Relaxed structures from a DFT study of Ge on Ir's site at the 1/2⟨110⟩ 60° dislocation in Ir (Fm-3m)

They can include metastable forms and reference structures, such as a clean host or a free molecule. Learned potentials proposed many of the starting structures, and made any amorphous part.

The defect in the dipole's cell (GeIr629), relaxed in PBEsol with the first 417 atoms held:
630
Lattice="41.2196 0 -0.6772 1.2199 26.5685 0.7014 0 0 8.1259" pbc="T T T"
Ir 34.02 0.874 -0.262
Ir 29.19 1.041 -0.292
Ir 24.336 1.26 -0.314
Ir 38.848 0.854 -0.192
Ir 35.643 3.057 -0.193
Ir 30.854 3.17 -0.224
Ir 26.027 3.374 -0.24
Ir 32.51 5.323 -0.163
Ir 27.737 5.492 -0.171
Ir 22.82 5.698 -0.175
Ir 40.429 3.069 -0.131
Ir 37.247 5.254 -0.142
Ir 24.94 7.872 -0.109
Ir 20.484 8.04 -0.073
Ir 26.536 10.019 -0.053
Ir 16.011 7.983 0.024
Ir 21.998 10.23 -0.01
Ir 23.564 12.403 0.025
Ir 17.475 10.246 0.074
Ir 19.005 12.484 0.07
Ir 15.953 14.682 0.139
Ir 20.551 14.695 0.09
Ir 22.118 16.889 0.12
Ir 12.946 10.178 0.213
Ir 14.444 12.432 0.158
Ir 11.351 14.57 0.23
Ir 23.715 19.074 0.159
Ir 25.382 21.24 0.206
Ir 11.497 7.925 0.259
Ir 9.859 12.287 0.304
Ir 27.056 23.379 0.269
Ir 28.732 25.497 0.338
Ir 23.893 25.694 0.313
Ir 8.376 9.992 0.387
Ir 5.27 12.09 0.448
Ir 6.76 14.384 0.36
Ir 2.274 7.549 0.544
Ir 6.922 7.704 0.468
Ir 3.773 9.811 0.503
Ir 2.463 0.949 0.604
Ir 3.997 3.19 0.607
Ir 0.762 5.301 0.563
Ir 5.506 5.436 0.586
Ir 7.292 1.122 0.678
Ir 8.803 3.365 0.669
Ir 10.305 5.602 0.677
Ir 12.145 1.304 0.775
Ir 17.028 1.386 0.948
Ir 13.699 3.519 0.879
Ir 21.9 1.357 1.022
Ir 18.641 3.585 1.041
Ir 36.431 0.846 1.119
Ir 31.609 0.943 1.074
Ir 26.766 1.15 1.052
Ir 33.252 3.097 1.143
Ir 28.447 3.265 1.122
Ir 23.597 3.489 1.104
Ir 15.245 5.711 1.092
Ir 38.034 3.048 1.187
Ir 34.88 5.274 1.2
Ir 39.614 5.263 1.228
Ir 30.131 5.398 1.186
Ir 25.317 5.599 1.183
Ir 20.22 5.746 1.175
Ir 27.206 7.746 1.238
Ir 18.258 8.008 1.315
Ir 22.705 7.995 1.259
Ir 24.265 10.141 1.319
Ir 2.131 25.277 1.271
Ir 19.733 10.259 1.379
Ir 21.284 12.469 1.398
Ir 22.851 14.649 1.43
Ir 5.482 23.209 1.39
Ir 6.988 25.452 1.382
Ir 13.752 7.978 1.495
Ir 15.216 10.219 1.49
Ir 16.726 12.467 1.462
Ir 13.652 14.636 1.533
Ir 18.251 14.704 1.465
Ir 24.428 16.827 1.468
Ir 15.171 16.891 1.512
Ir 19.802 16.921 1.481
Ir 12.038 19.034 1.535
Ir 16.707 19.131 1.51
Ir 21.382 19.122 1.511
Ir 8.789 21.141 1.481
Ir 13.537 21.285 1.504
Ir 18.272 21.353 1.531
Ir 10.291 23.387 1.456
Ir 15.081 23.522 1.514
Ir 11.82 25.629 1.454
Ir 12.154 12.372 1.579
Ir 9.054 14.484 1.645
Ir 10.546 16.768 1.584
Ir 7.398 18.868 1.626
Ir 23.007 21.306 1.554
Ir 24.653 23.467 1.613
Ir 19.867 23.557 1.579
Ir 16.652 25.742 1.564
Ir 21.483 25.749 1.647
Ir 9.222 7.81 1.74
Ir 10.664 10.097 1.656
Ir 7.565 12.187 1.735
Ir 5.95 16.577 1.71
Ir 26.309 25.604 1.682
Ir 6.079 9.893 1.807
Ir 0.049 0.886 1.904
Ir 1.602 3.119 1.934
Ir 3.131 5.362 1.928
Ir 4.603 7.618 1.871
Ir 4.875 1.031 1.997
Ir 6.399 3.274 1.99
Ir 7.892 5.521 1.958
Ir 9.719 1.218 2.072
Ir 11.224 3.461 2.081
Ir 14.583 1.353 2.225
Ir 19.468 1.397 2.347
Ir 16.165 3.555 2.34
Ir 12.782 5.647 2.277
Ir 34.02 0.874 2.447
Ir 29.19 1.041 2.416
Ir 24.336 1.26 2.395
Ir 21.138 3.581 2.435
Ir 38.848 0.854 2.517
Ir 35.643 3.057 2.515
Ir 30.854 3.17 2.485
Ir 26.027 3.374 2.469
Ir 32.51 5.323 2.546
Ir 27.737 5.492 2.538
Ir 17.706 5.741 2.507
Ir 22.82 5.698 2.534
Ir 40.429 3.069 2.577
Ir 37.247 5.254 2.567
Ir 24.94 7.872 2.6
Ir 20.484 8.04 2.636
Ir 16.011 7.983 2.732
Ir 26.536 10.019 2.656
Ir 21.998 10.23 2.698
Ir 23.564 12.403 2.733
Ir 4.559 25.355 2.693
Ir 17.475 10.246 2.783
Ir 19.005 12.484 2.778
Ir 15.953 14.682 2.848
Ir 20.551 14.695 2.799
Ir 17.486 16.921 2.847
Ir 22.118 16.889 2.828
Ir 6.395 21.055 2.807
Ir 11.166 21.22 2.848
Ir 7.888 23.301 2.78
Ir 12.688 23.464 2.837
Ir 9.407 25.544 2.772
Ir 12.946 10.178 2.922
Ir 14.444 12.432 2.867
Ir 11.351 14.57 2.938
Ir 12.857 16.839 2.896
Ir 9.711 18.96 2.923
Ir 14.371 19.093 2.871
Ir 19.045 19.142 2.863
Ir 23.715 19.074 2.867
Ir 25.382 21.24 2.915
Ir 15.905 21.333 2.87
Ir 20.639 21.343 2.898
Ir 17.475 23.554 2.904
Ir 14.233 25.7 2.857
Ir 11.497 7.925 2.968
Ir 9.859 12.287 3.013
Ir 8.244 16.68 2.993
Ir 27.056 23.379 2.977
Ir 22.258 23.529 2.953
Ir 28.732 25.497 3.046
Ir 23.893 25.694 3.022
Ir 19.07 25.762 2.969
Ir 8.376 9.992 3.096
Ir 6.76 14.384 3.069
Ir 6.922 7.704 3.177
Ir 3.773 9.811 3.212
Ir 5.27 12.09 3.156
Ir 2.463 0.949 3.312
Ir 3.997 3.19 3.316
Ir 0.762 5.301 3.272
Ir 5.506 5.436 3.295
Ir 2.274 7.549 3.253
Ir 7.292 1.122 3.386
Ir 8.803 3.365 3.377
Ir 10.305 5.602 3.386
Ir 12.145 1.304 3.484
Ir 13.699 3.519 3.587
Ir 17.028 1.386 3.657
Ir 21.9 1.357 3.731
Ir 18.641 3.585 3.749
Ir 36.431 0.846 3.828
Ir 31.609 0.943 3.783
Ir 26.766 1.15 3.761
Ir 28.447 3.265 3.831
Ir 23.597 3.489 3.813
Ir 15.245 5.711 3.801
Ir 38.034 3.048 3.895
Ir 33.252 3.097 3.852
Ir 34.88 5.274 3.908
Ir 39.614 5.263 3.937
Ir 30.131 5.398 3.894
Ir 25.317 5.599 3.892
Ir 20.22 5.746 3.883
Ir 27.206 7.746 3.947
Ir 18.258 8.008 4.023
Ir 22.705 7.995 3.968
Ir 24.265 10.141 4.028
Ir 2.131 25.277 3.98
Ir 19.733 10.259 4.088
Ir 21.284 12.469 4.106
Ir 22.851 14.649 4.139
Ir 5.482 23.209 4.098
Ir 6.988 25.452 4.091
Ir 13.752 7.978 4.203
Ir 15.216 10.219 4.199
Ir 16.726 12.467 4.17
Ir 13.652 14.636 4.241
Ir 18.251 14.704 4.174
Ir 24.428 16.827 4.177
Ir 15.171 16.891 4.221
Ir 19.802 16.921 4.19
Ir 12.038 19.034 4.244
Ir 16.707 19.132 4.218
Ir 21.382 19.122 4.219
Ir 8.789 21.141 4.19
Ir 13.537 21.285 4.213
Ir 18.272 21.353 4.239
Ir 10.291 23.387 4.164
Ir 15.081 23.522 4.222
Ir 11.82 25.629 4.163
Ir 12.154 12.372 4.288
Ir 10.546 16.768 4.292
Ir 7.398 18.868 4.335
Ir 23.007 21.306 4.263
Ir 24.653 23.467 4.322
Ir 19.867 23.557 4.287
Ir 16.652 25.742 4.273
Ir 9.222 7.81 4.449
Ir 10.664 10.097 4.365
Ir 7.565 12.187 4.444
Ir 9.054 14.484 4.353
Ir 5.95 16.577 4.419
Ir 26.309 25.604 4.39
Ir 21.483 25.749 4.355
Ir 6.079 9.893 4.516
Ir 0.049 0.886 4.613
Ir 1.602 3.119 4.642
Ir 3.131 5.362 4.637
Ir 4.603 7.618 4.579
Ir 4.875 1.031 4.705
Ir 6.399 3.274 4.699
Ir 7.892 5.521 4.667
Ir 9.719 1.218 4.78
Ir 11.224 3.461 4.79
Ir 14.583 1.353 4.933
Ir 16.165 3.555 5.048
Ir 12.782 5.647 4.985
Ir 29.19 1.041 5.125
Ir 24.336 1.26 5.103
Ir 19.468 1.397 5.056
Ir 21.138 3.581 5.144
Ir 34.02 0.874 5.156
Ir 38.848 0.854 5.226
Ir 35.643 3.057 5.224
Ir 30.854 3.17 5.194
Ir 26.027 3.374 5.178
Ir 27.737 5.492 5.246
Ir 17.706 5.741 5.216
Ir 22.82 5.698 5.243
Ir 40.429 3.069 5.286
Ir 32.51 5.323 5.254
Ir 37.247 5.254 5.275
Ir 24.94 7.872 5.308
Ir 20.484 8.04 5.344
Ir 16.011 7.983 5.441
Ir 26.536 10.019 5.365
Ir 21.998 10.23 5.407
Ir 23.564 12.403 5.442
Ir 4.559 25.355 5.402
Ir 17.475 10.246 5.492
Ir 19.005 12.484 5.487
Ir 20.551 14.695 5.508
Ir 22.118 16.889 5.537
Ir 6.395 21.055 5.516
Ir 7.888 23.301 5.489
Ir 12.688 23.464 5.546
Ir 9.407 25.544 5.481
Ir 12.946 10.178 5.63
Ir 14.444 12.432 5.576
Ir 11.351 14.57 5.647
Ir 15.953 14.682 5.556
Ir 12.857 16.839 5.605
Ir 17.486 16.921 5.556
Ir 9.711 18.96 5.631
Ir 14.371 19.093 5.58
Ir 19.045 19.142 5.572
Ir 23.715 19.074 5.576
Ir 11.166 21.22 5.557
Ir 25.382 21.24 5.623
Ir 15.905 21.333 5.579
Ir 20.639 21.343 5.607
Ir 17.475 23.554 5.613
Ir 14.233 25.7 5.565
Ir 11.497 7.925 5.676
Ir 9.859 12.287 5.722
Ir 8.244 16.68 5.702
Ir 27.056 23.379 5.686
Ir 22.258 23.529 5.662
Ir 23.893 25.694 5.73
Ir 19.07 25.762 5.678
Ir 8.376 9.992 5.804
Ir 6.76 14.384 5.778
Ir 28.732 25.497 5.755
Ir 6.922 7.704 5.885
Ir 3.773 9.811 5.921
Ir 5.27 12.09 5.865
Ir 2.463 0.949 6.021
Ir 3.997 3.19 6.024
Ir 0.762 5.301 5.981
Ir 5.506 5.436 6.003
Ir 2.274 7.549 5.961
Ir 7.292 1.122 6.095
Ir 8.803 3.365 6.086
Ir 10.305 5.602 6.094
Ir 12.145 1.304 6.192
Ir 13.699 3.519 6.296
Ir 17.028 1.386 6.366
Ir 21.9 1.357 6.439
Ir 36.431 0.846 6.537
Ir 31.609 0.943 6.492
Ir 26.766 1.15 6.47
Ir 28.447 3.265 6.539
Ir 23.597 3.489 6.521
Ir 18.641 3.585 6.458
Ir 15.245 5.711 6.509
Ir 38.034 3.048 6.604
Ir 33.252 3.097 6.561
Ir 34.88 5.274 6.617
Ir 39.614 5.263 6.645
Ir 30.131 5.398 6.603
Ir 25.317 5.599 6.6
Ir 20.22 5.746 6.592
Ir 27.206 7.746 6.655
Ir 18.258 8.008 6.732
Ir 22.705 7.995 6.677
Ir 24.265 10.141 6.737
Ir 2.131 25.277 6.689
Ir 19.733 10.259 6.796
Ir 21.284 12.469 6.815
Ir 22.851 14.649 6.848
Ir 5.482 23.209 6.807
Ir 6.988 25.452 6.799
Ir 13.752 7.978 6.912
Ir 15.216 10.219 6.908
Ir 16.726 12.467 6.879
Ir 18.251 14.704 6.882
Ir 24.428 16.827 6.886
Ir 15.171 16.891 6.929
Ir 19.802 16.921 6.899
Ir 16.707 19.132 6.927
Ir 21.382 19.122 6.928
Ir 8.789 21.141 6.899
Ir 13.537 21.285 6.922
Ir 18.272 21.353 6.948
Ir 10.291 23.387 6.873
Ir 15.081 23.522 6.931
Ir 11.82 25.629 6.871
Ir 12.154 12.372 6.997
Ir 13.652 14.636 6.95
Ir 10.546 16.768 7.001
Ir 7.398 18.868 7.043
Ir 12.038 19.034 6.952
Ir 23.007 21.306 6.971
Ir 24.653 23.467 7.03
Ir 19.867 23.557 6.996
Ir 16.652 25.742 6.982
Ir 10.664 10.097 7.074
Ir 9.054 14.484 7.062
Ir 5.95 16.577 7.128
Ir 26.309 25.604 7.099
Ir 21.483 25.749 7.064
Ir 9.222 7.81 7.158
Ir 6.079 9.893 7.224
Ir 7.565 12.187 7.153
Ir 0.049 0.886 7.322
Ir 3.131 5.362 7.346
Ir 4.603 7.618 7.288
Ir 4.875 1.031 7.414
Ir 1.602 3.119 7.351
Ir 6.399 3.274 7.407
Ir 7.892 5.521 7.376
Ir 9.719 1.218 7.489
Ir 11.224 3.461 7.498
Ir 14.583 1.353 7.642
Ir 12.782 5.647 7.694
Ir 19.468 1.397 7.765
Ir 16.165 3.555 7.757
Ir 21.138 3.581 7.852
Ir 17.706 5.741 7.925
Ir 4.559 25.355 8.11
Ir 6.395 21.055 8.225
Ir 7.888 23.301 8.198
Ir 9.407 25.544 8.19
Ir 12.857 16.839 8.313
Ir 17.486 16.921 8.265
Ir 9.711 18.96 8.34
Ir 14.371 19.093 8.289
Ir 19.045 19.142 8.28
Ir 11.166 21.22 8.266
Ir 15.905 21.333 8.287
Ir 20.639 21.343 8.316
Ir 12.688 23.464 8.254
Ir 17.475 23.554 8.321
Ir 14.233 25.7 8.274
Ir 8.244 16.68 8.411
Ir 22.258 23.529 8.371
Ir 19.07 25.762 8.387
Ir 34.147 7.498 -0.119
Ir 38.822 7.467 -0.116
Ir 29.502 7.642 -0.119
Ir 35.733 9.693 -0.086
Ir 40.367 9.702 -0.112
Ir 31.117 9.815 -0.073
Ir 37.29 11.898 -0.067
Ir 38.816 14.136 -0.057
Ir 40.333 16.38 -0.076
Ir 41.802 18.627 -0.056
Ir 32.691 11.975 -0.034
Ir 28.118 12.182 -0.007
Ir 34.268 14.144 -0.001
Ir 29.711 14.35 0.036
Ge 35.823 16.352 0.024
Ir 25.146 14.571 0.064
Ir 31.291 16.506 0.084
Ir 26.729 16.74 0.108
Ir 32.867 18.644 0.143
Ir 37.312 18.608 0.097
Ir 28.341 18.902 0.159
Ir 35.235 20.878 0.219
Ir 30.179 21.047 0.212
Ir 40.238 20.885 0.268
Ir 36.835 23.021 0.341
Ir 31.898 23.158 0.288
Ir 3.662 16.477 0.446
Ir 38.465 25.215 0.427
Ir 33.594 25.282 0.366
Ir 2.169 14.211 0.515
Ir 41.781 23.075 0.464
Ir 0.67 11.953 0.551
Ir 36.484 7.468 1.238
Ir 41.159 7.496 1.234
Ir 31.817 7.557 1.234
Ir 33.42 9.732 1.276
Ir 38.052 9.678 1.256
Ir 28.818 9.904 1.288
Ir 34.992 11.921 1.306
Ir 39.588 11.914 1.262
Ir 30.401 12.074 1.335
Ir 36.541 14.122 1.324
Ir 41.099 14.162 1.253
Ir 38.053 16.357 1.319
Ir 3.972 20.985 1.344
Ir 25.841 12.299 1.363
Ir 31.987 14.239 1.374
Ir 27.431 14.465 1.405
Ir 33.568 16.406 1.414
Ir 39.549 18.621 1.397
Ir 29.013 16.631 1.452
Ir 35.073 18.614 1.502
Ir 30.619 18.783 1.509
Ir 26.037 19 1.514
Ir 32.643 20.935 1.569
Ir 37.774 20.862 1.59
Ir 27.77 21.151 1.566
Ir 29.472 23.273 1.632
Ir 39.319 23.042 1.74
Ir 34.34 23.055 1.66
Ir 36.028 25.22 1.745
Ir 31.16 25.386 1.704
Ir 4.465 14.287 1.794
Ir 40.909 25.242 1.845
Ir 1.461 9.747 1.894
Ir 2.971 12.012 1.859
Ir 1.384 16.411 1.884
Ir 2.837 18.654 1.851
Ir 1.476 20.936 2.419
Ir 34.147 7.498 2.59
Ir 38.822 7.468 2.594
Ir 29.502 7.641 2.589
Ir 35.732 9.688 2.622
Ir 40.367 9.701 2.596
Ir 31.113 9.809 2.636
Ir 37.293 11.894 2.64
Ir 40.333 16.378 2.624
Ir 32.694 11.983 2.674
Ir 28.118 12.181 2.702
Ir 38.818 14.135 2.652
Ir 34.268 14.161 2.709
Ir 29.709 14.348 2.744
Ir 35.816 16.359 2.742
Ir 41.805 18.631 2.652
Ir 3.045 23.114 2.666
Ir 25.147 14.571 2.773
Ir 31.286 16.508 2.79
Ir 26.73 16.74 2.819
Ir 37.306 18.574 2.791
Ir 32.853 18.645 2.86
Ir 28.341 18.902 2.868
Ir 35.238 20.895 2.939
Ir 30.179 21.047 2.921
Ir 40.237 20.88 2.98
Ir 31.898 23.158 2.997
Ir 5.105 18.754 3.079
Ir 36.841 23.026 3.052
Ir 38.466 25.216 3.135
Ir 33.594 25.282 3.074
Ir 2.171 14.212 3.223
Ir 3.66 16.477 3.155
Ir 41.778 23.073 3.172
Ir 0.67 11.952 3.259
Ir 36.484 7.467 3.946
Ir 41.159 7.497 3.943
Ir 31.818 7.557 3.943
Ir 33.42 9.736 3.984
Ir 38.048 9.692 3.965
Ir 28.818 9.905 3.998
Ir 34.993 11.924 4.014
Ir 39.593 11.915 3.97
Ir 30.402 12.074 4.043
Ir 36.546 14.124 4.038
Ir 41.102 14.156 3.959
Ir 38.079 16.352 4.044
Ir 25.841 12.3 4.071
Ir 31.987 14.242 4.084
Ir 27.432 14.467 4.115
Ir 33.557 16.409 4.124
Ir 39.545 18.612 4.105
Ir 3.972 20.983 4.054
Ir 29.03 16.629 4.162
Ir 35.082 18.588 4.187
Ir 30.616 18.788 4.221
Ir 26.037 19.001 4.223
Ir 32.65 20.94 4.278
Ir 37.766 20.858 4.294
Ir 27.771 21.152 4.274
Ir 29.472 23.273 4.341
Ir 39.316 23.041 4.448
Ir 34.35 23.052 4.369
Ir 31.159 25.386 4.412
Ir 4.465 14.287 4.502
Ir 36.027 25.221 4.454
Ir 1.461 9.748 4.603
Ir 2.972 12.011 4.568
Ir 1.367 16.411 4.595
Ir 2.838 18.651 4.559
Ir 40.906 25.241 4.553
Ir 1.477 20.936 5.127
Ir 34.148 7.498 5.298
Ir 38.821 7.469 5.299
Ir 29.501 7.641 5.297
Ir 35.733 9.688 5.331
Ir 40.367 9.702 5.304
Ir 31.113 9.809 5.343
Ir 37.295 11.887 5.343
Ir 40.34 16.377 5.34
Ir 32.693 11.982 5.385
Ir 28.118 12.182 5.411
Ir 38.824 14.131 5.355
Ir 34.268 14.16 5.42
Ir 35.825 16.351 5.435
Ir 41.802 18.631 5.364
Ir 3.047 23.114 5.375
Ir 29.709 14.348 5.455
Ir 25.146 14.571 5.482
Ir 31.292 16.509 5.508
Ir 26.73 16.74 5.524
Ir 37.303 18.58 5.52
Ir 32.866 18.645 5.561
Ir 28.339 18.902 5.578
Ir 35.214 20.882 5.648
Ir 30.179 21.047 5.63
Ir 40.237 20.883 5.687
Ir 31.899 23.158 5.704
Ir 5.104 18.754 5.788
Ir 36.83 23.02 5.756
Ir 38.46 25.213 5.844
Ir 33.594 25.283 5.783
Ir 2.17 14.211 5.932
Ir 3.659 16.476 5.86
Ir 41.78 23.074 5.881
Ir 0.67 11.952 5.97
Ir 36.484 7.468 6.655
Ir 41.159 7.497 6.651
Ir 31.817 7.556 6.651
Ir 33.42 9.732 6.691
Ir 38.051 9.678 6.676
Ir 28.818 9.904 6.707
Ir 34.993 11.919 6.723
Ir 39.589 11.914 6.681
Ir 30.4 12.073 6.75
Ir 36.551 14.098 6.73
Ir 41.099 14.161 6.67
Ir 25.841 12.299 6.78
Ir 31.988 14.237 6.794
Ir 27.431 14.465 6.823
Ir 33.573 16.398 6.847
Ir 38.068 16.352 6.754
Ir 39.546 18.619 6.814
Ir 3.973 20.984 6.762
Ir 29.013 16.632 6.871
Ir 35.093 18.573 6.916
Ir 30.621 18.783 6.926
Ir 26.036 19 6.932
Ir 32.646 20.937 6.986
Ir 37.77 20.869 6.996
Ir 27.771 21.152 6.983
Ir 29.472 23.273 7.049
Ir 34.339 23.055 7.08
Ir 31.16 25.386 7.121
Ir 4.464 14.287 7.211
Ir 39.321 23.044 7.157
Ir 36.026 25.219 7.163
Ir 1.461 9.747 7.311
Ir 2.971 12.011 7.276
Ir 1.383 16.411 7.304
Ir 2.838 18.653 7.267
Ir 40.909 25.242 7.261
Ir 1.478 20.935 7.836
Ir 3.047 23.114 8.083
Ir 5.104 18.754 8.496
